Relaxed structures from a DFT study of Zr at the coincidence interface of Ru(0001) with β-Si3N4(0001)

They can include metastable forms and reference structures, such as a clean host or a free molecule. Learned potentials proposed many of the starting structures, and made any amorphous part.

A periodic cell (Ru95Zr), relaxed in r2SCAN:
96
Lattice="10.8164 0 0 -5.4082 9.3673 0 0 0 12.787" pbc="T T T"
Zr -0.003 1.561 1.064
Ru 2.763 1.567 1.064
Ru 5.406 1.552 1.064
Ru 8.049 1.567 1.065
Ru 4.049 3.899 1.064
Ru 6.763 3.899 1.064
Ru -1.391 3.951 1.064
Ru 1.386 3.951 1.065
Ru -2.699 6.249 1.065
Ru -0.002 6.235 1.064
Ru 2.694 6.248 1.064
Ru 5.407 6.25 1.064
Ru -4.035 8.531 1.064
Ru 4.03 8.53 1.065
Ru -1.361 8.59 1.064
Ru 1.357 8.59 1.064
Ru 4.056 0.781 3.208
Ru 6.756 0.781 3.208
Ru 2.692 3.117 3.194
Ru 5.406 3.122 3.196
Ru 8.119 3.117 3.194
Ru -1.355 5.466 3.208
Ru 1.351 5.466 3.207
Ru 4.054 5.464 3.196
Ru 6.758 5.464 3.196
Ru -2.706 7.804 3.207
Ru -0.003 7.806 3.197
Ru 2.702 7.804 3.208
Ru 5.406 7.815 3.195
Ru 1.385 0.76 3.251
Ru 9.427 0.76 3.251
Ru -0.002 3.162 3.25
Ru -0.002 1.561 5.322
Ru 2.712 1.571 5.343
Ru 5.406 1.563 5.331
Ru 8.1 1.571 5.344
Ru -1.367 3.906 5.343
Ru 1.363 3.906 5.343
Ru 4.054 3.902 5.324
Ru 6.759 3.902 5.324
Ru -2.708 6.243 5.331
Ru -0.002 6.247 5.328
Ru 2.704 6.243 5.33
Ru 5.407 6.245 5.324
Ru -4.061 8.572 5.343
Ru -1.352 8.585 5.328
Ru 1.348 8.585 5.328
Ru 4.058 8.572 5.343
Ru 1.35 0.78 7.458
Ru 4.06 0.778 7.458
Ru 6.753 0.778 7.458
Ru 9.462 0.78 7.457
Ru -0.002 3.123 7.458
Ru 2.703 3.123 7.458
Ru 5.407 3.125 7.458
Ru 8.109 3.123 7.457
Ru -1.355 5.47 7.457
Ru 1.351 5.47 7.458
Ru 4.056 5.463 7.458
Ru 6.757 5.463 7.457
Ru -2.701 7.803 7.458
Ru -0.003 7.806 7.458
Ru 2.697 7.803 7.458
Ru 5.406 7.803 7.458
Ru -0.002 1.561 9.594
Ru 2.712 1.571 9.572
Ru 5.406 1.563 9.584
Ru 8.101 1.571 9.572
Ru -1.367 3.906 9.572
Ru 1.363 3.906 9.573
Ru 4.054 3.902 9.591
Ru 6.759 3.902 9.591
Ru -2.708 6.243 9.585
Ru -0.002 6.247 9.587
Ru 2.704 6.243 9.585
Ru 5.407 6.245 9.591
Ru -4.062 8.572 9.572
Ru -1.352 8.585 9.588
Ru 1.349 8.585 9.588
Ru 4.058 8.573 9.572
Ru 1.385 0.76 11.664
Ru 4.056 0.781 11.707
Ru 6.756 0.781 11.707
Ru 9.428 0.76 11.665
Ru 2.692 3.117 11.721
Ru 5.406 3.122 11.719
Ru 8.119 3.117 11.721
Ru -0.003 3.162 11.665
Ru -1.355 5.466 11.708
Ru 1.351 5.465 11.708
Ru 4.054 5.464 11.719
Ru 6.758 5.464 11.719
Ru -2.705 7.804 11.708
Ru -0.002 7.806 11.719
Ru 2.702 7.804 11.708
Ru 5.405 7.815 11.721

A periodic cell (Ru96Zr), relaxed in r2SCAN:
97
Lattice="10.8164 0 0 -5.4082 9.3673 0 0 0 12.787" pbc="T T T"
Ru -1.109 3.237 1.144
Ru 7.013 3.24 1.136
Ru -2.461 5.56 1.141
Ru 0.234 5.573 1.128
Ru 2.947 5.584 1.136
Ru -1.122 7.919 1.141
Ru 1.596 7.907 1.132
Ru 4.302 7.919 1.136
Ru 0.172 0.946 1.248
Ru 2.991 0.923 1.224
Ru 5.655 0.892 1.151
Ru 8.356 0.897 1.154
Ru 1.574 3.238 1.154
Ru 4.304 3.249 1.173
Ru 5.64 5.571 1.152
Ru -3.822 7.822 1.245
Ru 7.027 0.099 3.249
Ru 5.655 2.478 3.229
Ru -2.487 7.095 3.232
Ru 0.273 7.113 3.225
Ru 1.6 0.111 3.271
Ru 4.317 0.097 3.285
Ru 9.7 0.09 3.295
Ru 0.234 2.468 3.287
Ru 2.947 2.473 3.289
Ru 8.356 2.459 3.266
Ru -1.111 4.784 3.257
Ru 1.596 4.804 3.252
Ru 4.296 4.811 3.271
Ru 7.001 4.787 3.259
Ru 2.944 7.142 3.26
Ru 5.62 7.13 3.298
Ru -1.157 7.718 5.202
Ru 5.767 0.986 5.28
Ru 1.56 3.255 5.328
Ru 0.262 0.897 5.396
Ru 2.944 0.905 5.375
Ru 8.379 0.898 5.384
Ru -1.114 3.236 5.398
Ru 7.001 3.24 5.382
Ru 4.337 3.257 5.361
Ru -2.473 5.552 5.386
Ru 0.251 5.563 5.365
Ru 2.941 5.596 5.39
Ru 5.663 5.579 5.396
Ru -3.803 7.914 5.393
Ru 1.594 7.913 5.388
Ru 4.296 7.913 5.402
Ru -0.74 9.119 7.011
Ru 2.873 2.707 7.358
Ru 1.572 0.092 7.494
Ru 7.084 0.141 7.526
Ru 9.728 0.12 7.498
Ru 0.266 2.477 7.508
Ru 5.715 2.506 7.52
Ru 8.341 2.455 7.529
Ru -1.093 4.81 7.529
Ru 1.566 4.826 7.527
Ru 4.311 4.833 7.506
Ru 7.012 4.795 7.532
Ru -2.453 7.134 7.515
Ru 2.96 7.145 7.535
Ru 5.667 7.153 7.516
Ru 0.283 7.025 7.579
Ru 3.837 0.997 8.533
Ru 0.124 0.916 9.604
Ru -1.113 3.245 9.644
Ru -2.459 5.598 9.647
Ru 5.642 5.575 9.637
Ru -3.813 7.868 9.625
Ru 8.365 0.887 9.656
Ru 1.585 3.293 9.664
Ru 4.316 3.304 9.673
Ru 7.024 3.26 9.681
Ru 0.238 5.59 9.69
Ru 2.951 5.569 9.666
Ru -1.122 7.924 9.685
Ru 1.595 7.941 9.67
Ru 4.311 7.939 9.654
Ru 5.837 0.941 9.793
Ru 2.479 0.929 10.187
Ru 4.338 0.104 11.833
Ru 7.025 0.103 11.847
Ru 9.622 0.111 11.797
Ru 0.221 2.508 11.789
Ru 5.643 2.476 11.825
Ru 8.37 2.456 11.799
Ru -1.122 4.786 11.781
Ru 1.586 4.807 11.807
Ru 4.306 4.791 11.806
Ru 6.999 4.816 11.793
Ru -2.417 7.087 11.781
Ru 2.947 7.143 11.788
Ru 5.587 7.053 11.781
Ru 0.229 7.159 11.795
Ru 2.968 2.578 11.891
Zr -3.942 9.333 12.074

A periodic cell (Ru96), relaxed in r2SCAN:
96
Lattice="10.8164 0 0 -5.4082 9.3673 0 0 0 12.787" pbc="T T T"
Ru 0.268 0.904 1.101
Ru 2.972 0.904 1.101
Ru 5.676 0.904 1.101
Ru 8.38 0.904 1.101
Ru -1.084 3.246 1.101
Ru 1.62 3.246 1.101
Ru 4.324 3.246 1.101
Ru 7.028 3.246 1.101
Ru -2.436 5.588 1.101
Ru 0.268 5.588 1.101
Ru 2.972 5.588 1.101
Ru 5.676 5.588 1.101
Ru -3.788 7.929 1.101
Ru -1.084 7.929 1.101
Ru 1.62 7.93 1.101
Ru 4.324 7.929 1.101
Ru 1.62 0.124 3.232
Ru 4.324 0.124 3.232
Ru 7.028 0.124 3.232
Ru 9.732 0.124 3.232
Ru 0.268 2.466 3.232
Ru 2.972 2.466 3.232
Ru 5.676 2.466 3.232
Ru 8.38 2.466 3.232
Ru -1.084 4.808 3.232
Ru 1.62 4.807 3.232
Ru 4.324 4.808 3.232
Ru 7.028 4.808 3.232
Ru -2.437 7.15 3.232
Ru 0.268 7.15 3.232
Ru 2.972 7.149 3.232
Ru 5.676 7.149 3.232
Ru 0.268 0.904 5.363
Ru 2.972 0.904 5.363
Ru 5.676 0.904 5.363
Ru 8.38 0.904 5.363
Ru -1.084 3.246 5.363
Ru 1.62 3.246 5.363
Ru 4.324 3.246 5.363
Ru 7.028 3.246 5.363
Ru -2.436 5.588 5.363
Ru 0.268 5.588 5.363
Ru 2.972 5.588 5.363
Ru 5.676 5.588 5.363
Ru -3.788 7.929 5.363
Ru -1.084 7.93 5.363
Ru 1.62 7.93 5.363
Ru 4.324 7.93 5.363
Ru 1.619 0.124 7.494
Ru 4.324 0.124 7.494
Ru 7.028 0.124 7.494
Ru 9.732 0.124 7.494
Ru 0.268 2.466 7.494
Ru 2.972 2.466 7.494
Ru 5.676 2.466 7.494
Ru 8.38 2.466 7.494
Ru -1.084 4.808 7.494
Ru 1.62 4.807 7.494
Ru 4.324 4.808 7.494
Ru 7.028 4.807 7.494
Ru -2.437 7.149 7.494
Ru 0.268 7.149 7.494
Ru 2.972 7.149 7.494
Ru 5.676 7.149 7.494
Ru 0.268 0.904 9.626
Ru 2.971 0.904 9.627
Ru 5.676 0.904 9.626
Ru 8.38 0.904 9.626
Ru -1.084 3.246 9.626
Ru 1.62 3.246 9.625
Ru 4.324 3.246 9.626
Ru 7.028 3.246 9.625
Ru -2.436 5.588 9.626
Ru 0.268 5.588 9.626
Ru 2.972 5.587 9.625
Ru 5.676 5.588 9.626
Ru -3.789 7.929 9.626
Ru -1.084 7.929 9.625
Ru 1.62 7.929 9.626
Ru 4.324 7.929 9.625
Ru 1.619 0.123 11.758
Ru 4.324 0.124 11.757
Ru 7.028 0.124 11.756
Ru 9.732 0.124 11.757
Ru 0.267 2.466 11.757
Ru 2.971 2.466 11.757
Ru 5.675 2.466 11.756
Ru 8.38 2.466 11.756
Ru -1.085 4.808 11.756
Ru 1.619 4.807 11.756
Ru 4.324 4.808 11.756
Ru 7.028 4.807 11.756
Ru -2.437 7.149 11.757
Ru 0.267 7.149 11.756
Ru 2.971 7.149 11.756
Ru 5.675 7.149 11.757

A periodic cell (N96Ru150Si72Zr), relaxed in r2SCAN with the first 67 atoms held:
319
Lattice="13.5215 0 0 -6.7608 11.71 0 0 0 24.551" pbc="T T T"
Ru 2.24 0.791 0.638
Ru 4.955 5.45 0.638
Ru -3.128 5.488 0.618
Ru -0.438 5.472 0.638
Ru 6.314 7.772 0.618
Ru -3.189 10.163 0.618
Ru 4.944 0.763 0.735
Ru -0.457 0.888 0.662
Ru -1.814 3.144 0.735
Ru 6.22 3.066 0.662
Ru 9.002 3.11 0.68
Ru 7.588 5.405 0.707
Ru -1.715 7.775 0.707
Ru 0.995 7.759 0.662
Ru 3.627 7.806 0.735
Ru -0.434 10.147 0.68
Ru -5.877 10.243 0.707
Ru 4.95 10.166 0.68
Ru 7.614 0.785 0.839
Ru 10.392 0.82 0.839
Ru 3.578 3.05 0.823
Ru 0.849 3.183 0.823
Ru 2.329 5.48 0.823
Ru -4.508 7.808 0.788
Ru 2.273 10.108 0.839
N 11.282 1.07 21.818
N 2.063 1.39 21.819
N 6.953 1.432 21.818
N 4.525 4.998 21.819
N 0.169 5.326 21.819
N 8.827 5.316 21.804
N -2.257 8.893 21.804
N 2.044 9.211 21.818
N 6.948 9.215 21.804
Si 9.543 3.704 21.879
Si -1.563 5.524 21.944
Si 5.563 6.399 21.944
Si 5.194 9.401 21.879
Si -1.219 10.318 21.879
Si -4.003 11.5 21.944
N 4.497 0.027 22.009
Si 5.221 1.648 21.953
Si -1.186 2.462 21.953
N -2.228 3.9 22.009
Si 2.723 7.603 21.953
N 4.488 7.787 22.009
N 9.013 0.001 23.216
Si 10.805 0.17 23.215
Si 7.971 1.469 23.215
N 8.974 2.833 23.203
N 2.252 3.904 23.213
Si 8.375 6.158 23.232
N -4.508 7.808 23.184
Si -2.761 8.08 23.232
Si 7.904 9.185 23.232
Si 1.502 10.075 23.215
N -0.181 10.261 23.203
N 4.724 10.329 23.203
Si 1.597 2.174 23.281
Si 4.079 4.202 23.281
Si 1.082 5.337 23.281
N -0.166 2.264 23.372
N 4.882 2.631 23.372
N -2.109 6.414 23.38
N 6.606 6.427 23.38
N 2.041 6.818 23.372
N -4.501 10.583 23.38
Ru 10.341 3.92 2.734
Ru 4.985 8.6 2.734
Ru -1.805 10.898 2.735
Ru 0.915 1.539 2.776
Ru 3.595 1.504 2.802
Ru 6.289 1.567 2.783
Ru 11.737 1.575 2.784
Ru -0.493 3.938 2.803
Ru 2.252 3.903 2.817
Ru 4.968 3.924 2.779
Ru 7.647 3.888 2.759
Ru -1.826 6.234 2.84
Ru 0.878 6.242 2.777
Ru 9.011 6.2 2.753
Ru 3.658 6.262 2.802
Ru 6.312 6.267 2.84
Ru -3.117 8.606 2.755
Ru -0.432 8.586 2.759
Ru 2.259 8.565 2.783
Ru 7.626 8.611 2.754
Ru -4.487 10.913 2.842
Ru 6.301 10.945 2.761
Ru 8.994 1.58 2.858
Ru 0.893 10.899 2.858
Ru 3.634 10.936 2.858
Ru 2.248 0.771 4.906
Ru 4.959 0.765 4.933
Ru 7.644 0.772 4.924
Ru 10.372 0.786 4.923
Ru 13.068 0.776 4.921
Ru 0.885 3.111 4.92
Ru 3.614 3.108 4.918
Ru 6.307 3.115 4.92
Ru 9.015 3.139 4.915
Ru 11.707 3.115 4.925
Ru 10.353 5.449 4.91
Ru -0.455 5.465 4.905
Ru 2.252 5.476 4.918
Ru 4.962 5.458 4.907
Ru 7.663 5.453 4.905
Ru -1.804 7.812 4.9
Ru 0.9 7.802 4.917
Ru 3.609 7.812 4.929
Ru 6.304 7.816 4.91
Ru 9.011 7.803 4.903
Ru -3.145 10.139 4.921
Ru -0.474 10.136 4.92
Ru 2.261 10.131 4.924
Ru 4.974 10.129 4.919
Ru 7.651 10.141 4.904
Ru 2.253 3.895 7.04
Ru 7.666 3.89 7.048
Ru 9.021 6.255 7.036
Ru -3.175 8.574 7.045
Ru 7.675 8.564 7.048
Ru 9.021 1.541 7.061
Ru 11.741 1.539 7.075
Ru 0.899 1.557 7.085
Ru 3.605 1.569 7.083
Ru 6.309 1.567 7.073
Ru -0.435 3.883 7.08
Ru 4.945 3.895 7.08
Ru 10.385 3.886 7.056
Ru -1.806 6.247 7.07
Ru 0.899 6.241 7.073
Ru 3.591 6.233 7.074
Ru 6.309 6.239 7.065
Ru -0.457 8.588 7.058
Ru 2.232 8.573 7.076
Ru 4.947 8.578 7.07
Ru -4.515 10.916 7.079
Ru -1.799 10.936 7.073
Ru 0.895 10.924 7.074
Ru 3.608 10.914 7.074
Ru 6.305 10.915 7.063
Ru 9.049 3.086 9.128
Ru -0.438 5.447 9.149
Ru 7.712 5.449 9.115
Ru 10.34 5.458 9.139
Ru -1.832 7.854 9.148
Ru 10.38 0.75 9.196
Ru 13.092 0.735 9.243
Ru 2.247 0.793 9.158
Ru 4.956 0.843 9.207
Ru 7.66 0.779 9.199
Ru -1.738 3.071 9.192
Ru 0.899 3.084 9.25
Ru 3.621 3.122 9.237
Ru 6.31 3.143 9.206
Ru 4.945 5.448 9.16
Ru 2.221 5.468 9.219
Ru 0.852 7.797 9.235
Ru 3.545 7.774 9.19
Ru 6.33 7.795 9.157
Ru -3.16 10.123 9.154
Ru -0.448 10.146 9.2
Ru 2.237 10.143 9.19
Ru 4.951 10.138 9.201
Ru 7.623 10.082 9.156
Ru 9.006 7.785 9.25
Ru -1.851 6.27 11.101
Ru -4.521 10.873 11.116
Ru 9.039 1.502 11.221
Ru 2.258 3.915 11.234
Ru 7.736 3.889 11.182
Ru 10.491 3.896 11.201
Ru 6.375 6.221 11.153
Ru 4.9 8.463 11.21
Ru -1.873 11.029 11.224
Ru 0.927 10.966 11.245
Ru 11.714 1.414 11.276
Ru 6.424 1.623 11.282
Ru 9.01 6.146 11.325
Ru 0.84 6.211 11.34
Ru 3.523 6.23 11.254
Ru -3.118 8.627 11.311
Ru -0.552 8.562 11.31
Ru 2.129 8.649 11.263
Ru 7.599 8.581 11.32
Ru 3.549 10.918 11.256
Ru 6.38 10.861 11.321
Ru 0.958 1.509 11.356
Ru 3.54 1.665 11.396
Ru -0.345 3.901 11.363
Ru 4.913 3.993 11.397
N 2.123 1.408 13.233
N 0.167 5.323 13.226
N -2.124 8.777 13.23
N 6.992 9.353 13.247
N 11.276 1.254 13.332
Si 5.033 1.539 13.299
Si -1.186 2.603 13.305
Si 9.462 3.78 13.277
Si -1.558 5.623 13.274
Si 5.599 6.492 13.281
Si 2.829 7.562 13.302
N 2.136 9.13 13.318
Si 5.285 9.583 13.283
Si -1.125 10.171 13.296
Si -4.046 11.459 13.275
N 6.775 1.649 13.411
N 11.196 3.994 13.359
N 4.725 4.938 13.399
N 8.694 5.312 13.397
N 4.597 7.92 13.369
N -2.244 11.556 13.39
Zr 6.731 3.958 13.604
N 2.242 3.922 14.542
N 9.011 0.014 14.55
Si 10.773 0.274 14.621
Si 1.564 2.301 14.619
Si 1.194 5.326 14.621
N -4.481 7.879 14.618
Si -2.721 8.007 14.644
Si 7.992 9.291 14.646
Si 1.6 10.069 14.623
Si 7.923 1.366 14.659
N -0.174 2.517 14.723
N 4.726 2.551 14.743
N 8.821 2.925 14.691
Si 3.942 4.137 14.709
Si 8.359 6.301 14.728
N -2.045 6.411 14.748
N 2.287 6.703 14.722
N -0.148 10.273 14.711
N 4.745 10.387 14.709
N 6.582 6.311 14.761
N -4.523 10.688 14.751
N 4.518 0.024 16.12
N 11.252 1.077 16.114
N 6.977 1.44 16.137
N 2.036 1.458 16.102
Si -1.209 2.484 16.136
Si 9.493 3.749 16.137
N 11.254 3.906 16.102
N 0.224 5.355 16.101
Si -1.536 5.526 16.142
Si 2.754 7.624 16.138
N 4.515 7.826 16.11
N -2.226 8.867 16.102
N 2.046 9.239 16.113
N 6.985 9.257 16.097
Si 5.229 9.455 16.113
Si -1.194 10.298 16.12
Si -4.005 11.554 16.148
Si 5.225 1.63 16.169
N 4.508 4.957 16.156
N 8.792 5.367 16.153
Si 5.54 6.395 16.177
N 9.016 0.01 17.53
Si 10.773 0.204 17.54
Si 1.535 2.301 17.544
N 2.251 3.917 17.533
Si 1.21 5.346 17.542
N -4.503 7.828 17.535
Si -2.741 8.009 17.534
Si 7.975 9.255 17.535
Si 1.545 10.099 17.541
Si 7.975 1.433 17.561
N -0.224 2.469 17.576
N 4.744 2.497 17.598
N 8.991 2.883 17.556
Si 4.004 4.101 17.584
Si 8.3 6.219 17.581
N -2.016 6.393 17.578
N 6.537 6.377 17.602
N 2.244 6.779 17.577
N -0.215 10.282 17.557
N 4.745 10.304 17.552
N -4.519 10.696 17.577
N 4.506 0.009 19.03
N 11.286 1.044 18.981
N 2.016 1.432 18.983
N 6.982 1.458 18.991
Si 5.222 1.624 19.04
Si -1.209 2.483 19.026
Si 9.516 3.724 19
N -2.251 3.913 19.024
N 4.52 4.95 19.009
N 8.779 5.334 18.992
N 0.222 5.359 18.983
Si -1.537 5.53 19.023
Si 5.544 6.391 19.042
Si 2.745 7.623 19.028
N 4.504 7.814 19.028
N -2.234 8.851 18.972
N 2.013 9.231 18.98
N 6.983 9.264 18.968
Si 5.221 9.431 18.989
Si -1.209 10.293 18.994
Si -4.012 11.533 19.026
N 9.015 0.003 20.436
Si 10.777 0.185 20.41
Si 7.979 1.438 20.417
Si 1.537 2.289 20.423
N 9.02 2.867 20.419
N 2.25 3.907 20.442
Si 4.006 4.096 20.434
Si 1.207 5.336 20.421
Si 8.298 6.204 20.416
N -4.508 7.814 20.419
Si -2.752 7.997 20.401
Si 7.974 9.241 20.401
Si 1.529 10.097 20.412
N -0.229 10.286 20.42
N 4.733 10.278 20.418
N -0.218 2.466 20.468
N 4.733 2.489 20.475
N -2.03 6.386 20.466
N 6.542 6.383 20.474
N 2.239 6.767 20.467
N -4.513 10.671 20.463

A periodic cell (N96Ru149Si72Zr), relaxed in r2SCAN with the first 67 atoms held:
318
Lattice="13.5215 0 0 -6.7608 11.71 0 0 0 24.551" pbc="T T T"
Ru 2.24 0.791 0.638
Ru 4.955 5.45 0.638
Ru -3.128 5.488 0.618
Ru -0.438 5.472 0.638
Ru 6.314 7.772 0.618
Ru -3.189 10.163 0.618
Ru 4.944 0.763 0.735
Ru -0.457 0.888 0.662
Ru -1.814 3.144 0.735
Ru 6.22 3.066 0.662
Ru 9.002 3.11 0.68
Ru 7.588 5.405 0.707
Ru -1.715 7.775 0.707
Ru 0.995 7.759 0.662
Ru 3.627 7.806 0.735
Ru -0.434 10.147 0.68
Ru -5.877 10.243 0.707
Ru 4.95 10.166 0.68
Ru 7.614 0.785 0.839
Ru 10.392 0.82 0.839
Ru 3.578 3.05 0.823
Ru 0.849 3.183 0.823
Ru 2.329 5.48 0.823
Ru -4.508 7.808 0.788
Ru 2.273 10.108 0.839
N 11.282 1.07 21.818
N 2.063 1.39 21.819
N 6.953 1.432 21.818
N 4.525 4.998 21.819
N 0.169 5.326 21.819
N 8.827 5.316 21.804
N -2.257 8.893 21.804
N 2.044 9.211 21.818
N 6.948 9.215 21.804
Si 9.543 3.704 21.879
Si -1.563 5.524 21.944
Si 5.563 6.399 21.944
Si 5.194 9.401 21.879
Si -1.219 10.318 21.879
Si -4.003 11.5 21.944
N 4.497 0.027 22.009
Si 5.221 1.648 21.953
Si -1.186 2.462 21.953
N -2.228 3.9 22.009
Si 2.723 7.603 21.953
N 4.488 7.787 22.009
N 9.013 0.001 23.216
Si 10.805 0.17 23.215
Si 7.971 1.469 23.215
N 8.974 2.833 23.203
N 2.252 3.904 23.213
Si 8.375 6.158 23.232
N -4.508 7.808 23.184
Si -2.761 8.08 23.232
Si 7.904 9.185 23.232
Si 1.502 10.075 23.215
N -0.181 10.261 23.203
N 4.724 10.329 23.203
Si 1.597 2.174 23.281
Si 4.079 4.202 23.281
Si 1.082 5.337 23.281
N -0.166 2.264 23.372
N 4.882 2.631 23.372
N -2.109 6.414 23.38
N 6.606 6.427 23.38
N 2.041 6.818 23.372
N -4.501 10.583 23.38
Ru 10.342 3.922 2.736
Ru 4.985 8.603 2.736
Ru -1.804 10.902 2.736
Ru 0.917 1.542 2.776
Ru 3.594 1.507 2.803
Ru 6.29 1.571 2.787
Ru 11.736 1.579 2.787
Ru -0.494 3.944 2.803
Ru 2.254 3.905 2.826
Ru 4.969 3.929 2.776
Ru 7.65 3.891 2.761
Ru -1.823 6.234 2.846
Ru 0.877 6.245 2.776
Ru 9.013 6.204 2.755
Ru 3.662 6.264 2.804
Ru 6.31 6.27 2.844
Ru -3.116 8.608 2.756
Ru -0.43 8.588 2.762
Ru 2.259 8.568 2.785
Ru 7.627 8.614 2.755
Ru -4.486 10.921 2.845
Ru 6.301 10.949 2.761
Ru 8.995 1.584 2.861
Ru 0.895 10.903 2.86
Ru 3.635 10.941 2.86
Ru 2.25 0.78 4.924
Ru 4.962 0.771 4.933
Ru 7.646 0.78 4.928
Ru 10.371 0.796 4.927
Ru 13.068 0.783 4.923
Ru 0.889 3.119 4.922
Ru 3.615 3.119 4.923
Ru 6.311 3.122 4.923
Ru 9.016 3.145 4.918
Ru 11.707 3.124 4.934
Ru -0.451 5.471 4.923
Ru 2.254 5.477 4.923
Ru 4.962 5.464 4.926
Ru 7.666 5.458 4.903
Ru 10.356 5.455 4.917
Ru -4.508 7.808 4.902
Ru -1.8 7.816 4.901
Ru 0.901 7.809 4.922
Ru 3.611 7.818 4.933
Ru 6.304 7.821 4.915
Ru -3.142 10.147 4.915
Ru -0.47 10.143 4.918
Ru 2.262 10.137 4.927
Ru 4.974 10.136 4.918
Ru 7.651 10.151 4.903
Ru 9.02 6.267 7.042
Ru -3.169 8.585 7.04
Ru 7.678 8.579 7.041
Ru 0.902 1.566 7.079
Ru 3.612 1.581 7.083
Ru 6.317 1.586 7.087
Ru 9.023 1.567 7.08
Ru 11.74 1.552 7.088
Ru -0.438 3.897 7.083
Ru 2.256 3.906 7.082
Ru 4.959 3.903 7.077
Ru 7.674 3.903 7.062
Ru 10.377 3.892 7.066
Ru 0.907 6.25 7.078
Ru 3.593 6.244 7.081
Ru 6.318 6.244 7.085
Ru -1.797 6.255 7.083
Ru -0.451 8.6 7.061
Ru 2.235 8.584 7.086
Ru 4.946 8.591 7.067
Ru -4.51 10.932 7.084
Ru -1.794 10.945 7.066
Ru 0.899 10.936 7.076
Ru 3.607 10.928 7.078
Ru 6.305 10.928 7.06
Ru 10.346 5.475 9.142
Ru 6.329 7.824 9.142
Ru -1.829 7.869 9.148
Ru -3.148 10.128 9.142
Ru 7.625 10.098 9.15
Ru 13.089 0.744 9.236
Ru 2.251 0.815 9.164
Ru 4.974 0.849 9.203
Ru 7.669 0.796 9.207
Ru 10.376 0.774 9.207
Ru -1.752 3.081 9.206
Ru 0.938 3.113 9.248
Ru 9.022 3.115 9.203
Ru 3.602 3.161 9.248
Ru 6.338 3.159 9.235
Ru 2.225 5.445 9.245
Ru 4.936 5.449 9.163
Ru -0.422 5.456 9.164
Ru 7.729 5.461 9.151
Ru -4.506 7.81 9.231
Ru 0.861 7.816 9.234
Ru 3.542 7.79 9.201
Ru 2.242 10.149 9.206
Ru -0.445 10.161 9.2
Ru 4.948 10.152 9.202
Ru -1.839 6.281 11.108
Ru 6.361 6.268 11.108
Ru -4.513 10.883 11.106
Ru 10.489 3.919 11.217
Ru 4.909 8.481 11.217
Ru -1.867 11.028 11.218
Ru 11.733 1.425 11.279
Ru 0.959 1.489 11.327
Ru 9.04 1.509 11.26
Ru 3.6 1.633 11.312
Ru 6.426 1.645 11.279
Ru -0.377 3.89 11.316
Ru 5.001 3.989 11.325
Ru 7.697 4.003 11.32
Ru 0.814 6.245 11.326
Ru 3.549 6.208 11.306
Ru 9.039 6.198 11.307
Ru -3.117 8.635 11.31
Ru -0.547 8.575 11.312
Ru 7.607 8.597 11.309
Ru 2.131 8.65 11.278
Ru 3.55 10.944 11.257
Ru 6.38 10.855 11.315
Ru 0.938 10.978 11.257
Zr 2.258 3.905 12.06
N 2.086 1.457 13.234
N 4.456 4.981 13.234
N 0.216 5.271 13.231
N 8.678 5.289 13.226
N -2.166 8.779 13.23
N 7 9.356 13.228
N 11.31 1.202 13.324
N 6.826 1.391 13.324
Si 5.123 1.56 13.323
Si -1.213 2.592 13.322
Si 9.392 3.727 13.308
Si -1.538 5.581 13.267
Si 5.598 6.346 13.266
Si 2.847 7.562 13.322
N 2.146 9.123 13.324
Si 5.292 9.518 13.308
Si -1.168 10.174 13.31
Si -4.065 11.495 13.267
N 11.165 3.977 13.352
N 4.618 7.858 13.351
N -2.266 11.588 13.353
N 2.253 3.904 14.479
N 9.013 0.001 14.557
Si 10.764 0.249 14.625
Si 7.923 1.393 14.626
Si 8.269 6.205 14.632
N 9.012 7.806 14.582
Si -2.751 7.965 14.634
Si 7.997 9.252 14.633
Si 1.592 10.071 14.626
Si 1.537 2.268 14.669
N -0.189 2.517 14.737
N 4.676 2.484 14.739
N 8.941 2.834 14.706
Si 4.028 4.103 14.67
Si 1.192 5.341 14.668
N -2.012 6.391 14.732
N 6.536 6.352 14.732
N 2.269 6.713 14.737
N -0.165 10.231 14.706
N 4.743 10.357 14.705
N -4.529 10.678 14.732
N 11.265 1.052 16.116
N 2.023 1.432 16.121
N 6.977 1.425 16.117
Si 9.492 3.715 16.117
N 11.258 3.896 16.116
N 4.508 4.942 16.121
N 0.226 5.339 16.12
N 8.779 5.333 16.089
Si -1.544 5.509 16.145
Si 5.54 6.389 16.145
N 4.503 7.819 16.116
N -2.249 8.842 16.09
N 2.037 9.235 16.116
N 6.988 9.247 16.089
Si 5.229 9.439 16.117
Si -1.203 10.268 16.117
Si -4 11.525 16.145
N -2.244 11.707 16.117
Si 5.229 1.612 16.153
Si -1.221 2.472 16.152
Si 2.749 7.628 16.152
N 9.013 0.001 17.535
Si 10.77 0.192 17.541
Si 7.969 1.426 17.542
N 2.252 3.904 17.512
Si 8.297 6.193 17.528
N -4.508 7.807 17.521
Si -2.752 7.995 17.529
Si 7.973 9.235 17.529
Si 1.54 10.094 17.541
Si 1.531 2.289 17.558
N -0.225 2.461 17.586
N 4.741 2.48 17.586
N 8.994 2.869 17.554
Si 4.012 4.087 17.558
Si 1.215 5.337 17.557
N -2.018 6.382 17.577
N 6.533 6.364 17.577
N 2.241 6.771 17.586
N -0.222 10.26 17.555
N 4.746 10.293 17.554
N -4.519 10.677 17.577
N 4.504 0.002 19.03
N 11.285 1.036 18.982
N 2.015 1.423 18.99
N 6.981 1.451 18.983
Si 5.222 1.618 19.032
Si -1.213 2.476 19.032
Si 9.51 3.716 18.99
N -2.253 3.906 19.03
N 4.52 4.94 18.99
N 8.775 5.327 18.966
N 0.222 5.351 18.989
Si -1.541 5.521 19.024
Si 5.549 6.381 19.024
Si 2.748 7.619 19.032
N 4.506 7.805 19.03
N -2.241 8.842 18.967
N 2.013 9.226 18.983
N 6.984 9.254 18.967
Si 5.221 9.423 18.99
Si -1.214 10.284 18.99
Si -4.012 11.521 19.024
N 9.013 0.001 20.44
Si 10.775 0.181 20.41
Si 7.976 1.437 20.41
Si 1.537 2.287 20.424
N 9.017 2.867 20.419
N 2.252 3.905 20.438
Si 4.011 4.094 20.424
Si 1.209 5.333 20.424
Si 8.297 6.195 20.398
N -4.508 7.808 20.416
Si -2.754 7.994 20.398
Si 7.974 9.234 20.398
Si 1.528 10.095 20.41
N -0.232 10.281 20.419
N 4.733 10.274 20.419
N -0.217 2.464 20.471
N 4.735 2.486 20.471
N -2.031 6.383 20.466
N 6.54 6.374 20.466
N 2.24 6.763 20.471
N -4.513 10.666 20.466
